Relaxed structures: C2/m SrBi2O4(100) on P42/mnm GeO2(110)

2 cells of SrBi2O4(100) on 3 of GeO2(110), with [001] along [1-10]; the film is strained by +3.1% and −0.6% in the plane and −0.7% along its normal. The learned potential PET-MAD placed the film on the substrate, for up to three pairs of terminations. DFT then relaxed up to 6 Å on each side of the interface, with the rest of the substrate held and the rest of the film rigid, and the same atoms of each slab alone.

The strained slab of C2/m SrBi2O4(100) alone (16 Bi, 32 O and 8 Sr atoms), relaxed in r2SCAN+rVV10:
56
Lattice="0 6.2219 0 -8.6258 0 0 0 0 30.24" pbc="T T F"
Bi -6.476 1.415 7.08
Bi -2.164 1.415 7.08
O -4.32 0.775 7.398
O -0.007 0.774 7.398
O -6.476 5.522 7.401
O -2.163 5.522 7.401
Bi -4.32 4.83 7.478
Bi -0.007 4.83 7.478
O -6.477 2.143 8.969
O -2.164 2.143 8.969
O -4.32 4.831 9.484
O -0.007 4.831 9.484
Sr -4.32 1.039 10.131
Sr -0.007 1.039 10.131
Sr -6.477 4.027 10.613
Sr -2.164 4.027 10.613
O -6.476 0.227 11.256
O -2.164 0.227 11.256
O -4.32 2.926 11.77
O -0.007 2.926 11.77
Bi -6.476 0.275 13.264
Bi -2.163 0.275 13.264
O -6.476 4.321 13.39
O -2.164 4.321 13.39
O -4.32 5.796 13.395
O -0.007 5.796 13.395
Bi -4.32 3.655 13.679
Bi -0.007 3.655 13.679
Bi -4.32 0.669 16.559
Bi -0.007 0.669 16.559
O -6.477 0.005 16.847
O -2.164 0.005 16.847
O -4.32 4.749 16.841
O -0.007 4.749 16.841
Bi -6.477 4.051 16.973
Bi -2.164 4.051 16.973
O -4.32 1.399 18.468
O -0.008 1.399 18.468
O -6.477 4.106 18.987
O -2.164 4.106 18.987
Sr -6.476 0.298 19.641
Sr -2.163 0.298 19.641
Sr -4.32 3.286 20.105
Sr -0.007 3.286 20.105
O -4.319 5.714 20.774
O -0.006 5.714 20.774
O -6.473 2.193 21.246
O -2.16 2.193 21.246
Bi -4.321 5.702 22.787
Bi -0.008 5.702 22.787
O -4.318 3.536 22.862
O -0.005 3.536 22.862
O -6.475 5.008 22.855
O -2.162 5.008 22.855
Bi -6.477 2.883 23.15
Bi -2.164 2.883 23.15
